Relaxed structures from a DFT study of these cases:
- a Ge dangling bond (backed by three Ge) with N in place of the Ge near the interface of Al2O3 on Ge(001)
- a Ge dangling bond (backed by three Ge) near the interface of Al2O3 on Ge(001)

They can include metastable forms and reference structures, such as a clean host or a free molecule. Learned potentials proposed many of the starting structures, and made any amorphous part.

A periodic cell (Al52Ge95H3NO90, charge +1, net moment 1 μB), relaxed in HSE06:
241
Lattice="11.3521 0 0 0 11.3521 0 0.9681 0.4424 29.8057" pbc="T T T"
O 8.524 8.759 0.088
Ge 5.029 10.528 0.42
Ge 1.994 2.052 0.51
Ge 4.403 4.222 0.459
Ge 7.451 1.403 0.638
Ge 7.602 7.345 0.786
Ge 9.863 9.72 0.867
Ge 0.953 6.424 0.967
N 10.942 5.097 1.33
Ge 3.346 0.343 1.875
Ge 6.005 2.94 1.886
Ge 0.293 3.41 1.9
Ge 3.104 5.729 1.953
Ge 9.272 5.765 1.983
Ge 5.942 8.762 1.974
Ge 0.221 8.49 2.09
Ge 8.803 0.119 2.162
Ge 7.514 4.412 3.232
Ge 1.793 10.13 3.186
Ge 10.316 1.692 3.29
Ge 4.512 7.271 3.296
Ge 4.674 1.605 3.479
Ge 1.858 4.353 3.546
Ge 7.391 10.034 3.529
Ge 10.243 7.259 3.674
Ge 0.404 0.214 4.683
Ge 6.054 5.872 4.669
Ge 3.129 8.702 4.738
Ge 8.84 2.995 4.772
Ge 6.02 0.147 4.894
Ge 3.244 2.942 4.924
Ge 0.388 5.787 4.908
Ge 8.794 8.68 4.975
Ge 10.26 4.382 6.242
Ge 4.674 4.456 6.201
Ge 1.768 7.284 6.249
Ge 4.558 10.069 6.223
Ge 10.311 10.163 6.195
Ge 1.771 1.534 6.264
Ge 7.461 1.581 6.255
Ge 7.375 7.214 6.282
Ge 3.219 5.853 7.628
Ge 0.325 8.699 7.638
Ge 3.177 0.117 7.675
Ge 8.887 0.173 7.666
Ge 0.326 2.97 7.654
Ge 6.037 3.013 7.652
Ge 8.846 5.806 7.656
Ge 5.966 8.665 7.663
Ge 1.771 4.415 9.043
Ge 4.608 1.568 9.063
Ge 10.281 1.581 9.104
Ge 7.458 4.396 9.088
Ge 4.581 7.255 9.093
Ge 10.252 7.255 9.068
Ge 1.747 10.073 9.072
Ge 7.427 10.085 9.057
Ge 0.363 0.158 10.481
Ge 6.038 0.17 10.507
Ge 3.152 2.96 10.481
Ge 8.846 2.977 10.522
Ge 0.348 5.837 10.486
Ge 6.033 5.835 10.458
Ge 3.131 8.652 10.49
Ge 8.819 8.66 10.504
Ge 4.609 4.406 11.816
Ge 10.304 4.369 11.908
Ge 7.388 7.228 11.94
Ge 4.547 10.089 11.854
Ge 10.272 10.12 11.853
Ge 1.748 1.535 11.959
Ge 7.462 1.57 11.984
Ge 1.731 7.273 11.953
Ge 3.205 5.782 13.248
Ge 5.97 3.035 13.313
Ge 8.887 5.801 13.306
Ge 5.899 8.675 13.296
Ge 11.642 8.766 13.335
Ge 11.618 2.891 13.406
Ge 3.174 11.451 13.38
Ge 8.966 11.513 13.38
Ge 1.834 4.322 14.638
Ge 7.396 10.088 14.59
Ge 4.667 1.5 14.738
Ge 7.506 4.34 14.745
Ge 4.499 7.214 14.742
Ge 10.222 7.322 14.697
Ge 1.668 10.15 14.878
Ge 10.203 1.614 15.044
Ge 11.794 5.889 15.834
Ge 6.452 0.451 15.98
Ge 6.296 6.063 16.008
Ge 8.574 8.579 16.044
Ge 3.115 2.799 16.118
Ge 2.78 8.35 16.177
Ge 7.812 2.499 16.436
Ge 0.61 0.452 16.589
O 7.481 7.25 16.664
O 1.521 7.057 16.829
H 11.065 5.203 17.003
O 1.764 1.918 17.09
O 6.34 3.142 17.376
O 9.082 9.514 17.391
H 5.962 11.499 17.385
O 3.582 9.132 17.469
O 3.575 3.554 17.654
O 5.795 5.849 17.724
O 8.672 2.324 18.048
O 11.708 10.996 18.074
O 6.454 9.141 18.206
Al 5.219 4.24 18.42
Al 1.819 3.162 18.592
Al 0.976 6.749 18.603
Al 6.579 7.354 18.583
Al 4.764 9.17 18.708
O 1.677 5.086 18.808
Al 7.02 2.391 19.009
O 11.384 3.061 18.981
Al 8.345 9.363 19.003
O 5.781 1.222 19.181
O 1.246 8.328 19.165
O 10.733 6.198 19.33
O 8.13 7.572 19.393
Al 11.682 9.776 19.391
Al 9.845 2.216 19.556
O 5.035 7.67 19.588
O 6.549 3.926 19.727
O 4.337 4.788 19.84
O 10.052 9.153 19.836
O 4.434 10.384 19.94
Al 11.169 4.574 20.044
O 7.693 10.643 20.055
O 2.472 3.01 20.232
Al 6.008 11.269 20.228
Al 9.773 7.427 20.342
O 8.092 1.884 20.353
Al 2.683 4.925 20.351
O 10.244 0.688 20.555
O 9.741 3.728 20.688
O 1.339 10.687 20.695
O 2.925 6.575 21.098
Al 3.076 10.467 21.106
Al 5.594 4.417 21.156
O 1.036 4.96 21.279
Al 4.503 7.494 21.288
Al 8.523 11.648 21.364
Al 8.39 3.104 21.632
Al 11.598 0.427 21.662
O 5.63 6.117 21.7
O 11.137 7.357 21.719
O 8.749 6.967 21.821
Al 2.696 2.381 21.883
Al 1.367 6.6 21.943
O 3.426 0.646 22.018
O 3.485 8.984 22.022
O 6.24 11.517 21.992
O 4.534 3.293 22.073
O 6.211 8.497 22.111
O 0.941 1.884 22.319
O 7.228 4.201 22.329
Al 7.047 6.967 22.292
O 8.792 1.651 22.579
O 8.474 10.317 22.676
Al 4.883 0.591 23.068
Al 10.011 7.083 23.063
Al 6.733 9.849 23.117
O 11.257 10.864 23.156
O 2.542 3.239 23.498
O 1.666 6.686 23.604
Al 4.26 3.444 23.826
Al 3.829 9.054 23.783
O 5.084 10.365 23.861
O 7.359 6.421 23.953
Al 9.739 10.229 23.968
Al 0.866 2.674 24.053
Al 7.067 4.572 24.098
O 10.348 5.763 24.232
O 9.986 8.44 24.174
O 4.784 1.81 24.322
Al 8.834 1.816 24.299
O 10.265 2.875 24.416
O 4.393 7.575 24.397
O 7.336 2.748 24.544
O 5.26 4.761 24.539
Al 1.027 10.878 24.57
Al 12.089 5.901 24.743
O 2.56 9.969 24.685
O 7.094 9.093 24.828
O 1.298 1.204 25.036
O 8.997 11.539 24.983
O 0.838 4.215 25.187
Al 9.894 4.373 25.386
Al 7.586 7.443 25.377
Al 4.839 6.327 25.467
O 11.189 10.047 25.587
O 8.116 4.688 25.66
Al 10.678 8.238 25.937
Al 5.132 1.444 26.066
O 11.967 6.956 26.159
O 6.538 11.708 26.161
Al 7.27 3.211 26.305
Al 6.361 9.955 26.254
O 8.999 7.625 26.393
Al 3.207 10.095 26.416
O 3.686 0.549 26.487
O 6.288 6.871 26.484
Al 2.085 1.416 26.73
O 2.729 3.069 26.66
Al 8.354 11.645 26.711
O 5.64 2.944 26.819
O 3.703 5.87 26.751
O 8.489 2.113 26.855
O 4.834 9.552 26.941
Al 12.201 3.807 26.964
O 10.401 4.017 27.036
O 2.677 8.466 27.087
O 1.661 10.954 27.239
Al 2.032 6.788 27.345
O 7.857 9.946 27.307
Al 11.226 10.555 27.438
O 11.895 2.126 27.461
Al 3.388 4.337 27.613
O 10.655 8.894 27.647
O 9.934 11.713 27.574
Al 10.1 2.248 27.736
O 1.704 5.039 27.887
Al 8.925 8.663 27.907
Al 6.337 6.831 28.291
Al 3.731 8.537 28.558
O 6.286 5.198 28.904
O 7.949 7.492 28.893
H 5.512 10.438 28.9
O 2.544 1.377 29.049
Al 2.097 11.054 29.005
O 2.317 7.243 29.101
O 5.117 7.696 29.105
O 3.959 3.788 29.337
O 11.737 10.783 29.298
O 9.565 2.583 29.393
O 3.222 9.909 29.513
O 7.289 0.72 29.65

A periodic cell (Al52Ge95H3NO90, charge -2), relaxed in HSE06:
241
Lattice="11.3521 0 0 0 11.3521 0 0.9681 0.4424 29.8057" pbc="T T T"
O 8.49 8.752 0.063
Ge 5.027 10.557 0.424
Ge 2.003 2.06 0.519
Ge 4.388 4.252 0.47
Ge 7.435 1.415 0.646
Ge 7.527 7.348 0.802
Ge 9.832 9.703 0.877
Ge 0.913 6.406 1.017
N 10.924 5.083 1.264
Ge 0.226 3.368 1.812
Ge 3.322 0.317 1.869
Ge 5.982 2.95 1.898
Ge 9.213 5.717 1.86
Ge 3.068 5.719 1.995
Ge 5.887 8.789 1.966
Ge 0.169 8.468 2.132
Ge 8.777 0.115 2.173
Ge 7.486 4.444 3.227
Ge 1.755 10.124 3.209
Ge 10.309 1.678 3.304
Ge 4.486 7.279 3.313
Ge 4.636 1.598 3.479
Ge 1.786 4.284 3.519
Ge 7.351 10.032 3.536
Ge 10.127 7.194 3.642
Ge 0.363 0.192 4.705
Ge 6.009 5.859 4.678
Ge 8.8 2.991 4.755
Ge 3.082 8.683 4.751
Ge 5.988 0.151 4.901
Ge 3.212 2.943 4.931
Ge 0.332 5.766 4.875
Ge 8.763 8.671 4.978
Ge 10.222 4.369 6.241
Ge 4.634 4.453 6.226
Ge 1.714 7.255 6.247
Ge 4.521 10.062 6.227
Ge 10.277 10.145 6.222
Ge 1.741 1.523 6.274
Ge 7.43 1.583 6.267
Ge 7.337 7.209 6.288
Ge 3.155 5.826 7.636
Ge 0.276 8.662 7.649
Ge 8.85 0.163 7.675
Ge 0.29 2.961 7.66
Ge 5.995 3.003 7.666
Ge 8.812 5.797 7.662
Ge 5.93 8.659 7.673
Ge 3.144 11.459 7.689
Ge 4.571 1.56 9.09
Ge 10.246 1.569 9.119
Ge 1.723 4.402 9.073
Ge 7.423 4.384 9.101
Ge 4.53 7.24 9.092
Ge 10.215 7.234 9.1
Ge 1.704 10.053 9.079
Ge 7.393 10.081 9.076
Ge 6.014 0.167 10.529
Ge 3.091 2.933 10.5
Ge 8.821 2.973 10.542
Ge 5.993 5.831 10.459
Ge 11.656 5.815 10.525
Ge 3.098 8.641 10.5
Ge 8.782 8.647 10.518
Ge 11.682 11.495 10.495
Ge 4.562 4.394 11.809
Ge 4.518 10.084 11.867
Ge 10.232 10.113 11.875
Ge 1.691 1.526 12.008
Ge 7.44 1.565 12.013
Ge 10.268 4.355 11.961
Ge 7.354 7.218 11.956
Ge 1.695 7.268 11.976
Ge 5.939 3.051 13.305
Ge 3.177 5.773 13.252
Ge 8.825 5.776 13.322
Ge 5.865 8.663 13.297
Ge 11.624 8.771 13.354
Ge 3.142 11.431 13.384
Ge 8.956 11.513 13.411
Ge 11.549 2.857 13.462
Ge 1.799 4.311 14.641
Ge 7.351 10.093 14.591
Ge 4.647 1.502 14.717
Ge 10.182 7.31 14.682
Ge 7.457 4.321 14.788
Ge 4.475 7.202 14.757
Ge 1.654 10.154 14.922
Ge 10.131 1.612 15.16
Ge 11.76 5.888 15.829
Ge 6.451 0.504 15.963
Ge 6.26 6.056 16.001
Ge 8.545 8.579 16.028
Ge 3.104 2.794 16.111
Ge 2.78 8.351 16.16
Ge 7.955 2.466 16.374
Ge 0.584 0.43 16.576
O 7.449 7.252 16.683
O 1.489 7.059 16.829
H 11.047 5.207 17.014
O 1.775 1.91 17.104
H 5.929 11.471 17.334
O 6.39 3.145 17.388
O 9.093 9.49 17.383
O 3.589 9.099 17.482
O 3.586 3.544 17.655
O 5.786 5.845 17.734
O 8.719 2.329 18.064
O 11.729 10.978 18.091
O 6.476 9.152 18.226
Al 5.26 4.216 18.406
Al 1.855 3.145 18.581
Al 0.987 6.746 18.585
Al 6.602 7.348 18.553
Al 4.781 9.163 18.704
O 1.695 5.087 18.818
Al 7.06 2.406 18.973
O 11.422 3.058 18.992
Al 8.36 9.358 18.991
O 5.801 1.26 19.209
O 1.267 8.304 19.204
O 10.751 6.193 19.331
O 8.146 7.567 19.396
Al 11.711 9.766 19.388
Al 9.874 2.22 19.544
O 5.06 7.669 19.592
O 6.606 3.936 19.743
O 4.37 4.762 19.838
O 10.074 9.149 19.833
O 4.465 10.387 19.937
Al 11.208 4.572 20.037
O 7.729 10.651 20.042
O 2.498 3.008 20.238
Al 6.044 11.279 20.203
O 8.122 1.884 20.345
Al 2.715 4.925 20.34
Al 9.794 7.425 20.331
O 10.281 0.699 20.567
O 9.773 3.735 20.685
O 1.373 10.683 20.705
Al 5.627 4.415 21.146
O 2.966 6.567 21.106
Al 3.112 10.467 21.107
O 1.067 4.963 21.282
Al 4.539 7.498 21.294
Al 8.555 11.668 21.348
Al 8.407 3.116 21.607
Al 11.636 0.428 21.666
O 5.658 6.114 21.703
O 11.168 7.363 21.714
O 8.784 6.969 21.822
Al 2.735 2.383 21.884
Al 1.399 6.605 21.932
O 3.468 0.65 22.015
O 3.522 8.992 22.032
O 6.292 11.525 21.973
O 4.582 3.282 22.08
O 6.256 8.495 22.084
O 0.985 1.881 22.333
O 7.266 4.219 22.328
Al 7.08 6.961 22.281
O 8.815 1.671 22.573
O 8.528 10.33 22.65
Al 4.935 0.601 23.05
Al 10.048 7.093 23.059
Al 6.786 9.854 23.072
O 11.307 10.873 23.169
O 2.584 3.244 23.501
O 1.683 6.695 23.595
Al 4.302 3.44 23.83
Al 3.881 9.071 23.801
O 5.144 10.37 23.823
O 7.391 6.426 23.948
Al 9.779 10.238 23.957
Al 0.911 2.676 24.067
Al 7.098 4.584 24.092
O 10.376 5.774 24.234
O 10.031 8.451 24.169
O 4.816 1.802 24.323
Al 8.867 1.832 24.291
O 4.419 7.552 24.341
O 10.302 2.886 24.412
O 7.365 2.764 24.528
O 5.291 4.764 24.54
Al 1.069 10.893 24.596
Al 12.116 5.916 24.743
O 2.6 9.981 24.699
O 7.18 9.097 24.767
O 9.044 11.552 24.964
O 1.339 1.219 25.065
O 0.873 4.229 25.181
Al 9.921 4.382 25.381
Al 7.62 7.449 25.373
Al 4.861 6.343 25.458
O 11.221 10.056 25.597
O 8.146 4.698 25.653
Al 10.696 8.257 25.945
O 6.604 0.39 26.119
Al 5.169 1.439 26.07
O 12.001 6.985 26.148
Al 6.44 9.987 26.164
Al 7.302 3.216 26.29
O 9.026 7.634 26.396
Al 3.264 10.101 26.435
O 3.722 0.567 26.524
O 6.306 6.882 26.462
O 2.749 3.093 26.668
O 3.714 5.889 26.736
O 4.9 9.554 26.696
Al 8.404 11.662 26.697
Al 2.127 1.432 26.799
O 8.544 2.131 26.811
O 5.681 2.942 26.808
Al 0.877 3.822 26.96
O 10.431 4.042 27.029
O 2.713 8.492 27.146
Al 2.049 6.806 27.345
O 7.909 9.964 27.256
O 1.685 10.962 27.259
O 11.914 2.151 27.474
Al 11.252 10.561 27.457
Al 3.402 4.364 27.627
O 9.97 11.732 27.566
Al 10.123 2.268 27.747
O 10.676 8.902 27.651
O 1.716 5.067 27.87
Al 8.94 8.679 27.936
Al 6.303 6.878 28.278
Al 3.59 8.479 28.72
O 6.237 5.246 28.889
O 7.901 7.531 28.869
H 5.517 10.455 28.9
O 2.565 1.393 29.011
Al 2.087 11.078 29.038
O 2.281 7.234 29.126
O 5.082 7.75 29.076
O 3.963 3.81 29.317
O 11.729 10.789 29.312
O 9.54 2.596 29.377
O 7.29 0.739 29.613
O 3.193 9.928 29.572
